Relaxed structures from a DFT study of an ordered monolayer of the silanetriol C4H12O3Si (O-H* + R-Si(OH)3 → O-Si(OH)2R* + H2O, R = butyl) on β-Si3N4(0001) with 6.0 OH and 6.0 NH per nm²

They can include metastable forms, forms that only their symmetry keeps from distorting, and reference structures, such as a clean host or a free molecule. Many lattices were held, and may come from another functional. Learned potentials proposed many of the starting structures, and made any amorphous part.

A slab (8 C, 32 H, 20 N, 7 O and 17 Si atoms), relaxed in rev-vdW-DF2 with the first 20 atoms held:
84
Lattice="6.5791 3.7984 0 -6.5791 3.7984 0 0 0 36" pbc="T T F"
H 1.971 1.461 1
H 4.328 4.775 1
H 0.28 5.159 1
H -0.657 2.727 1.36
H -3.89 3.005 1.359
H -2.033 5.664 1.36
Si 1.52 2.207 2.197
N -0.203 2.392 2.197
N -4.406 2.779 2.197
N 2.193 3.798 2.197
Si 3.908 4.011 2.197
Si 1.152 5.177 2.197
N -1.97 6.225 2.197
N 1.97 1.372 3.649
Si -1.152 2.42 3.649
Si -3.908 3.586 3.649
N -2.193 3.798 3.649
N 4.406 4.818 3.649
N 0.203 5.205 3.649
Si -1.52 5.389 3.649
Si 1.517 2.207 5.114
N -0.214 2.398 5.105
N -4.409 2.795 5.115
N 2.197 3.8 5.128
Si 3.916 4.006 5.107
Si 1.15 5.181 5.115
N -1.956 6.214 5.112
N 1.983 1.396 6.577
Si -1.151 2.429 6.576
Si -3.937 3.592 6.598
N 4.403 4.829 6.557
N 0.205 5.162 6.576
Si -1.514 5.391 6.59
N -2.21 3.801 6.701
N -0.137 2.407 7.957
N -4.508 2.748 7.984
Si 3.918 4.053 8.015
N -1.962 6.293 7.985
Si 1.552 2.212 8.051
Si 1.126 5.128 8.051
N 2.229 3.803 8.171
H -0.578 2.842 8.769
H -2.199 5.693 8.786
H -4.019 2.993 8.854
O 4.461 4.896 9.36
O 1.992 1.498 9.476
O 0.245 4.946 9.45
H 5.939 4.039 9.809
H -5.169 4.572 9.822
O -0.019 7.397 10.443
H 2.376 3.582 10.598
O -3.589 2.846 10.745
Si -0.299 5.795 10.744
H -3.101 3.703 10.808
O -1.925 5.403 10.823
Si 3.884 5.258 10.876
H -2.551 6.094 11.147
O 2.965 3.939 11.304
H -0.891 2.685 11.985
C -1.458 1.766 12.233
H -0.712 0.962 12.295
C 0.458 5.415 12.402
H 0.787 4.364 12.467
H 1.378 6.019 12.479
H -0.956 6.73 13.446
H -2.868 2.806 13.54
C -2.18 1.941 13.584
H -1.305 5.014 13.62
C -0.474 5.743 13.584
H 3.76 4.856 13.779
H -0.593 3.014 14.586
H -0.526 1.265 14.801
C -1.221 2.124 14.762
C 0.268 5.75 14.923
H 1.045 6.536 14.895
H 0.815 4.795 15.039
H 5.388 3.131 16.036
C -1.961 2.257 16.092
H -2.655 3.114 16.074
C -0.655 5.971 16.121
H -1.412 5.173 16.188
H 4.017 5.155 16.302
H -1.268 2.404 16.935
H -0.095 5.983 17.069

A slab (8 C, 32 H, 20 N, 7 O and 17 Si atoms), relaxed in rev-vdW-DF2 with the first 20 atoms held:
84
Lattice="6.5791 3.7984 0 -6.5791 3.7984 0 0 0 36" pbc="T T F"
H 1.971 1.461 1
H 4.328 4.775 1
H 0.28 5.159 1
H -0.657 2.727 1.36
H -3.89 3.005 1.359
H -2.033 5.664 1.36
Si 1.52 2.207 2.197
N -0.203 2.392 2.197
N -4.406 2.779 2.197
N 2.193 3.798 2.197
Si 3.908 4.011 2.197
Si 1.152 5.177 2.197
N -1.97 6.225 2.197
N 1.97 1.372 3.649
Si -1.152 2.42 3.649
Si -3.908 3.586 3.649
N -2.193 3.798 3.649
N 4.406 4.818 3.649
N 0.203 5.205 3.649
Si -1.52 5.389 3.649
Si 1.517 2.208 5.113
N -0.213 2.399 5.104
N -4.411 2.796 5.115
N 2.197 3.802 5.129
Si 3.916 4.006 5.106
Si 1.149 5.182 5.116
N -1.957 6.213 5.112
N 1.984 1.399 6.578
Si -1.15 2.429 6.575
Si -3.938 3.593 6.598
N 4.406 4.827 6.555
N 0.205 5.164 6.578
Si -1.514 5.389 6.589
N -2.211 3.8 6.699
N -0.134 2.416 7.954
N -4.51 2.753 7.984
Si 3.921 4.05 8.011
N -1.967 6.288 7.984
Si 1.554 2.217 8.052
Si 1.123 5.134 8.056
N 2.231 3.809 8.178
H -0.579 2.846 8.766
H -2.199 5.689 8.787
H -4.015 2.992 8.852
O 4.484 4.894 9.345
O 1.99 1.503 9.478
O 0.239 4.963 9.455
H 5.961 4.032 9.846
H -5.16 4.572 9.827
O -0.017 7.401 10.506
H 2.372 3.589 10.595
O -3.586 2.832 10.719
H -3.119 3.696 10.827
Si -0.296 5.791 10.771
Si 3.904 5.256 10.855
O -1.924 5.417 10.863
H 4.027 2.336 11.128
O 3 3.92 11.279
H -0.523 2.201 11.851
C -1.453 1.734 12.224
H 1.557 5.32 12.319
C 0.466 5.294 12.395
H -1.148 0.748 12.603
H 0.206 4.235 12.58
H -2.111 3.629 13.089
C -2.074 2.56 13.37
H 0.348 7.201 13.414
H -3.126 2.26 13.53
C 0.041 6.155 13.596
H -1.062 6.166 13.706
H -0.26 2.659 14.544
C -1.325 2.395 14.692
H 1.771 5.661 14.783
C 0.674 5.69 14.911
H -1.334 1.328 14.977
H 0.368 4.652 15.12
H -1.964 4.302 15.544
C -1.929 3.235 15.818
H -5.909 3.82 15.931
H -2.961 2.917 16.036
C 0.32 6.586 16.097
H -0.771 6.625 16.255
H -1.348 3.146 16.749
H 0.778 6.222 17.03

A slab (8 C, 32 H, 20 N, 7 O and 17 Si atoms), relaxed in rev-vdW-DF2 with the first 20 atoms held:
84
Lattice="6.5791 3.7984 0 -6.5791 3.7984 0 0 0 36" pbc="T T F"
H 1.971 1.461 1
H 4.328 4.775 1
H 0.28 5.159 1
H -0.657 2.727 1.36
H -3.89 3.005 1.359
H -2.033 5.664 1.36
Si 1.52 2.207 2.197
N -0.203 2.392 2.197
N -4.406 2.779 2.197
N 2.193 3.798 2.197
Si 3.908 4.011 2.197
Si 1.152 5.177 2.197
N -1.97 6.225 2.197
N 1.97 1.372 3.649
Si -1.152 2.42 3.649
Si -3.908 3.586 3.649
N -2.193 3.798 3.649
N 4.406 4.818 3.649
N 0.203 5.205 3.649
Si -1.52 5.389 3.649
Si 1.514 2.207 5.104
N -0.217 2.401 5.107
N -4.396 2.786 5.109
N 2.195 3.798 5.12
Si 3.915 4.006 5.112
Si 1.153 5.181 5.114
N -1.952 6.215 5.12
N 1.969 1.375 6.556
Si -1.16 2.422 6.575
Si -3.914 3.591 6.581
N 4.399 4.82 6.571
N 0.224 5.196 6.592
Si -1.498 5.402 6.604
N -2.196 3.811 6.686
Si 1.534 2.196 8.011
N -0.156 2.405 7.959
N -4.428 2.733 7.981
Si 3.907 4.046 8.043
Si 1.181 5.126 8.043
N -1.945 6.288 8.018
N 2.22 3.765 8.109
H -0.642 2.713 8.802
H -3.808 2.889 8.781
H -2.17 5.683 8.815
O 1.939 1.43 9.43
O 4.273 4.932 9.411
O 0.353 5.114 9.483
H 1.251 0.759 9.724
H -0.08 6.738 9.737
O 6.489 3.768 10.289
H 1.5 2.595 10.524
Si 4.993 4.293 10.766
Si 0.614 4.721 11.105
O 4.152 2.928 11.201
O 1.434 3.292 11.242
H -4.017 2.369 11.421
H 3.174 3.041 11.353
H -1.531 5.307 11.6
O -0.892 4.555 11.718
H -0.401 2.213 11.953
C 1.682 5.928 12.048
C -1.303 1.632 12.189
H 1.149 6.88 12.175
H -2.098 2.382 12.297
H 2.632 4.414 13.3
H -0.229 0.182 13.405
C 2.137 5.393 13.422
C -1.064 0.893 13.518
H -3.675 2.275 13.836
H 4.639 4.08 13.793
H 0.224 4.592 14.069
H 0.209 2.38 14.419
C 1.023 5.244 14.459
H 0.55 6.226 14.632
C -0.737 1.862 14.657
H -1.512 2.65 14.694
H 2.01 3.701 15.646
C 1.552 4.695 15.784
H 0.179 0.432 16.036
C -0.632 1.179 16.021
H 2.325 5.358 16.208
H 5.01 4.454 16.273
H 0.75 4.593 16.531
H -0.427 1.908 16.82

A slab (4 C, 22 H, 20 N, 5 O and 16 Si atoms), relaxed in rev-vdW-DF2 with the first 20 atoms held:
67
Lattice="6.5791 3.7984 0 -6.5791 3.7984 0 0 0 36" pbc="T T F"
H 1.971 1.461 1
H 4.328 4.775 1
H 0.28 5.159 1
H -0.657 2.727 1.36
H -3.89 3.005 1.359
H -2.033 5.664 1.36
Si 1.52 2.207 2.197
N -0.203 2.392 2.197
N -4.406 2.779 2.197
N 2.193 3.798 2.197
Si 3.908 4.011 2.197
Si 1.152 5.177 2.197
N -1.97 6.225 2.197
N 1.97 1.372 3.649
Si -1.152 2.42 3.649
Si -3.908 3.586 3.649
N -2.193 3.798 3.649
N 4.406 4.818 3.649
N 0.203 5.205 3.649
Si -1.52 5.389 3.649
Si 1.51 2.203 5.11
N -0.219 2.393 5.109
N -4.395 2.791 5.113
N 2.193 3.795 5.131
Si 3.913 4.007 5.11
Si 1.157 5.184 5.112
N -1.963 6.212 5.113
N 1.952 1.373 6.573
Si -1.155 2.41 6.582
Si -3.909 3.595 6.589
N 4.389 4.819 6.569
N 0.223 5.207 6.576
Si -1.502 5.397 6.588
N -2.188 3.801 6.685
Si 1.553 2.211 8.043
N -0.162 2.401 7.997
N -4.414 2.751 8.022
Si 3.905 4.023 8.042
Si 1.136 5.164 8.05
N -1.971 6.282 7.975
N 2.201 3.804 8.18
H -3.634 2.666 8.688
H -0.495 3.079 8.695
H -1.88 5.76 8.85
H -4.731 4.231 9.346
O 2.018 1.402 9.413
O 4.31 4.871 9.417
O 0.153 5.108 9.366
H -1.335 1.374 9.454
H 1.156 2.492 10.771
H 2.903 5.055 10.755
Si 0.601 4.74 10.952
O 0.476 3.107 11.125
H -2.359 4.588 11.054
O 2.098 5.363 11.226
H -0.812 6.578 11.698
H -4.733 4.311 12.06
C -1.997 4.781 12.084
C -0.656 5.54 12.052
H 3.245 2.665 12.322
H -1.838 3.785 12.534
C -3.096 5.521 12.85
C -4.359 4.68 13.029
H -0.248 5.627 13.075
H 1.412 1.46 13.504
H -4.155 3.792 13.648
H -2.705 5.822 13.84

A slab (4 C, 22 H, 20 N, 5 O and 16 Si atoms), relaxed in rev-vdW-DF2 with the first 20 atoms held:
67
Lattice="6.5791 3.7984 0 -6.5791 3.7984 0 0 0 36" pbc="T T F"
H 1.971 1.461 1
H 4.328 4.775 1
H 0.28 5.159 1
H -0.657 2.727 1.36
H -3.89 3.005 1.359
H -2.033 5.664 1.36
Si 1.52 2.207 2.197
N -0.203 2.392 2.197
N -4.406 2.779 2.197
N 2.193 3.798 2.197
Si 3.908 4.011 2.197
Si 1.152 5.177 2.197
N -1.97 6.225 2.197
N 1.97 1.372 3.649
Si -1.152 2.42 3.649
Si -3.908 3.586 3.649
N -2.193 3.798 3.649
N 4.406 4.818 3.649
N 0.203 5.205 3.649
Si -1.52 5.389 3.649
Si 1.51 2.203 5.109
N -0.219 2.394 5.107
N -4.392 2.788 5.111
N 2.191 3.797 5.135
Si 3.913 4.005 5.115
Si 1.153 5.187 5.116
N -1.961 6.212 5.113
N 1.956 1.374 6.569
Si -1.153 2.412 6.582
Si -3.909 3.596 6.58
N 4.397 4.811 6.58
N 0.225 5.237 6.584
Si -1.502 5.394 6.592
N -2.192 3.8 6.68
Si 1.543 2.226 8.033
N -0.143 2.439 7.956
N -4.396 2.748 8.031
N -2.005 6.254 7.992
Si 3.909 4.025 8.052
Si 1.13 5.157 8.075
N 2.204 3.806 8.186
H -3.582 2.609 8.648
H -0.571 2.871 8.779
H -2.27 5.645 8.773
H -4.675 4.156 9.121
O 1.967 1.326 9.372
O 4.386 4.903 9.365
O 0.213 5.087 9.431
H -0.357 5.834 9.732
H 0.62 1.511 10.567
O 5.194 3.006 10.937
Si 4.99 4.67 10.886
O -0.183 1.665 11.128
H 2.035 4.435 11.124
H -1.115 6.396 11.78
H -2.975 2.585 11.863
H -0.353 4.344 12.019
C 3.767 5.317 12.124
C 2.42 4.576 12.15
H 1.213 6.319 12.523
H 2.559 3.559 12.561
C 0.027 4.564 13.03
C 1.358 5.316 12.969
H -2.352 1.533 13.129
H 0.143 3.589 13.528
H -0.737 5.127 13.597
H 1.738 5.493 13.992

A slab (4 C, 22 H, 20 N, 5 O and 16 Si atoms), relaxed in rev-vdW-DF2 with the first 20 atoms held:
67
Lattice="6.5791 3.7984 0 -6.5791 3.7984 0 0 0 36" pbc="T T F"
H 1.971 1.461 1
H 4.328 4.775 1
H 0.28 5.159 1
H -0.657 2.727 1.36
H -3.89 3.005 1.359
H -2.033 5.664 1.36
Si 1.52 2.207 2.197
N -0.203 2.392 2.197
N -4.406 2.779 2.197
N 2.193 3.798 2.197
Si 3.908 4.011 2.197
Si 1.152 5.177 2.197
N -1.97 6.225 2.197
N 1.97 1.372 3.649
Si -1.152 2.42 3.649
Si -3.908 3.586 3.649
N -2.193 3.798 3.649
N 4.406 4.818 3.649
N 0.203 5.205 3.649
Si -1.52 5.389 3.649
Si 1.514 2.207 5.115
N -0.218 2.388 5.114
N -4.399 2.793 5.11
N 2.192 3.804 5.132
Si 3.914 4.004 5.114
Si 1.152 5.19 5.111
N -1.971 6.206 5.108
N 1.974 1.394 6.579
Si -1.15 2.396 6.596
Si -3.919 3.599 6.584
N 4.429 4.775 6.588
N 0.211 5.226 6.572
Si -1.515 5.37 6.57
N -2.194 3.784 6.666
N -0.153 2.414 7.989
N -4.401 2.722 7.971
Si 1.153 5.158 8.04
N -2.031 6.19 8.026
Si 1.533 2.208 8.063
Si 3.902 4.01 8.055
N 2.199 3.801 8.174
H -2.597 5.558 8.615
H -0.594 2.821 8.821
H -3.835 2.931 8.797
H -0.727 5.654 9.017
O 2.095 1.427 9.404
O 4.426 4.802 9.384
O 0.133 5.249 9.357
H 1.437 0.849 9.878
H 0.162 6.721 10.361
O 0.106 0.066 10.681
Si -1.35 0.855 10.808
H 2.248 4.567 11.088
O -0.989 2.426 11.158
H -0.23 2.639 11.726
H 3.918 2.795 11.72
C 4.072 3.85 12.024
C 2.716 4.576 12.089
H -0.071 4.818 12.191
H 2.874 5.641 12.347
H 1.547 2.911 12.81
H 4.545 3.818 13.023
C 1.734 3.968 13.092
C 0.423 4.756 13.175
H 0.616 5.79 13.504
H -0.286 4.303 13.885
H 2.206 3.923 14.091
